Relaxed structures: NiAl(110) on CaZrO3(001) (orthorhombic perovskite structure)

The metal film is strained to fit the substrate, and the learned potential PET-MAD placed it. DFT then relaxed the substrate's upper half and the film's two nearest planes, with the rest of the film rigid.

The substrate's slab alone (8 Ca, 24 O and 8 Zr atoms), relaxed in r2SCAN+rVV10:
40
Lattice="5.7553 0 0 0 7.9908 0 0 0 29.3229" pbc="T T F"
O 4.909 0.064 5.5
O 4.909 3.932 5.5
O 2.657 5.993 5.687
Ca 0.3 5.993 6.01
Ca 0.242 1.998 6.229
O 2.628 1.997 6.313
Zr 3.162 4.067 6.335
Zr 3.163 7.918 6.335
O 1.221 4.354 7.431
O 1.222 7.632 7.431
O 3.927 4.357 8.133
O 3.927 7.628 8.133
O 5.479 1.998 8.465
Zr 0.063 0.003 9.065
Zr 0.062 3.992 9.065
Ca 2.573 5.993 9.084
Ca 3.201 1.997 9.221
O 0.223 5.993 9.667
O 1.729 0.461 10.206
O 1.729 3.535 10.206
O 4.596 0.498 10.775
O 4.596 3.496 10.775
O 3.119 5.993 11.332
Ca 0.329 1.998 11.775
Zr 2.949 0.008 11.929
Zr 2.949 3.987 11.929
Ca 5.46 5.993 11.925
O 2.605 1.998 12.541
O 1.059 4.358 12.864
O 1.059 7.627 12.864
O 4.114 4.352 13.559
O 4.114 7.634 13.559
O 5.518 1.998 14.689
Zr 0.298 4.066 14.662
Zr 0.298 7.919 14.662
Ca 3.133 1.997 14.77
Ca 3.19 5.993 14.979
O 5.546 5.993 15.306
O 2.046 0.061 15.495
O 2.046 3.934 15.495

The strained film alone (16 Al and 16 Ni atoms), relaxed in r2SCAN+rVV10:
32
Lattice="5.7553 0 0 0 7.9908 0 0 0 29.3229" pbc="T T F"
Al 2.052 3.833 17.73
Al 4.93 3.833 17.73
Al 2.052 7.829 17.73
Al 4.93 7.829 17.73
Ni 0.613 1.835 17.929
Ni 3.491 1.835 17.929
Ni 0.613 5.831 17.929
Ni 3.491 5.831 17.929
Al 2.052 1.834 19.826
Al 4.93 1.834 19.826
Al 2.052 5.83 19.826
Al 4.93 5.83 19.826
Ni 0.613 3.832 19.857
Ni 3.491 3.832 19.857
Ni 0.613 7.827 19.857
Ni 3.491 7.827 19.857
Ni 0.614 1.834 21.842
Ni 3.491 1.834 21.842
Al 2.053 3.832 21.842
Al 4.93 3.832 21.842
Ni 0.614 5.829 21.842
Ni 3.491 5.829 21.842
Al 2.053 7.827 21.842
Al 4.93 7.827 21.842
Al 2.053 1.834 23.862
Al 4.93 1.834 23.862
Ni 0.614 3.832 23.862
Ni 3.491 3.832 23.862
Al 2.053 5.829 23.862
Al 4.93 5.829 23.862
Ni 0.614 7.827 23.862
Ni 3.491 7.827 23.862
